Relaxed structures from a DFT study of the fcc Rh(111) / about 5 Å of melt-quenched TaN / fcc Rh(111) junction

They can include metastable forms and reference structures, such as a clean host or a free molecule. Learned potentials proposed many of the starting structures, and made any amorphous part.

One of the parted halves (Rh48), relaxed in r2SCAN with the first 24 atoms held:
48
Lattice="9.31 0 0 -4.655 8.0626 0 0 0 39" pbc="T T F"
Rh 3.641 1.065 29.452
Rh 8.296 1.065 29.452
Rh 1.313 2.408 29.452
Rh 5.968 2.408 29.452
Rh -1.014 3.752 29.452
Rh 3.641 3.752 29.452
Rh 1.313 5.096 29.452
Rh 5.968 5.096 29.452
Rh -1.014 6.44 29.452
Rh 3.641 6.44 29.452
Rh -3.342 7.784 29.452
Rh 1.313 7.784 29.452
Rh 0.538 1.065 31.646
Rh 5.193 1.065 31.646
Rh 2.865 2.408 31.646
Rh 7.52 2.408 31.646
Rh 0.538 3.752 31.646
Rh 5.193 3.752 31.646
Rh -1.79 5.096 31.646
Rh 2.865 5.096 31.646
Rh 0.538 6.44 31.646
Rh 5.193 6.44 31.646
Rh -1.79 7.784 31.646
Rh 2.865 7.784 31.646
Rh 0.537 1.065 25.14
Rh 5.192 1.065 25.14
Rh 2.864 2.408 25.14
Rh 7.519 2.408 25.14
Rh 0.536 3.753 25.14
Rh 5.191 3.752 25.14
Rh -1.791 5.096 25.14
Rh 2.864 5.096 25.14
Rh 0.536 6.44 25.14
Rh 5.191 6.44 25.14
Rh -1.791 7.784 25.14
Rh 2.863 7.784 25.14
Rh 2.089 1.065 27.302
Rh 6.744 1.065 27.302
Rh -0.238 2.408 27.302
Rh 4.417 2.408 27.302
Rh 2.09 3.752 27.302
Rh 6.744 3.752 27.302
Rh -0.238 5.096 27.302
Rh 4.417 5.096 27.302
Rh -2.566 6.44 27.302
Rh 2.089 6.44 27.302
Rh -0.238 7.784 27.302
Rh 4.417 7.784 27.302

One of the parted halves (Rh48, net moment 0.6 μB), relaxed in r2SCAN with the first 24 atoms held:
48
Lattice="9.31 0 0 -4.655 8.0626 0 0 0 39" pbc="T T F"
Rh 3.641 1.065 29.452
Rh 8.296 1.065 29.452
Rh 1.313 2.408 29.452
Rh 5.968 2.408 29.452
Rh -1.014 3.752 29.452
Rh 3.641 3.752 29.452
Rh 1.313 5.096 29.452
Rh 5.968 5.096 29.452
Rh -1.014 6.44 29.452
Rh 3.641 6.44 29.452
Rh -3.342 7.784 29.452
Rh 1.313 7.784 29.452
Rh 0.538 1.065 31.646
Rh 5.193 1.065 31.646
Rh 2.865 2.408 31.646
Rh 7.52 2.408 31.646
Rh 0.538 3.752 31.646
Rh 5.193 3.752 31.646
Rh -1.79 5.096 31.646
Rh 2.865 5.096 31.646
Rh 0.538 6.44 31.646
Rh 5.193 6.44 31.646
Rh -1.79 7.784 31.646
Rh 2.865 7.784 31.646
Rh 0.539 1.065 25.126
Rh 5.194 1.064 25.126
Rh 2.866 2.408 25.126
Rh 7.521 2.408 25.126
Rh 0.538 3.752 25.125
Rh 5.193 3.752 25.126
Rh -1.789 5.096 25.126
Rh 2.866 5.097 25.126
Rh 0.539 6.44 25.125
Rh 5.194 6.439 25.126
Rh -1.79 7.784 25.125
Rh 2.865 7.783 25.126
Rh 2.089 1.065 27.29
Rh 6.744 1.064 27.29
Rh -0.238 2.409 27.29
Rh 4.416 2.408 27.29
Rh 2.089 3.752 27.29
Rh 6.744 3.752 27.29
Rh -0.239 5.096 27.29
Rh 4.416 5.096 27.29
Rh -2.566 6.44 27.29
Rh 2.089 6.44 27.29
Rh -0.239 7.783 27.29
Rh 4.416 7.784 27.29
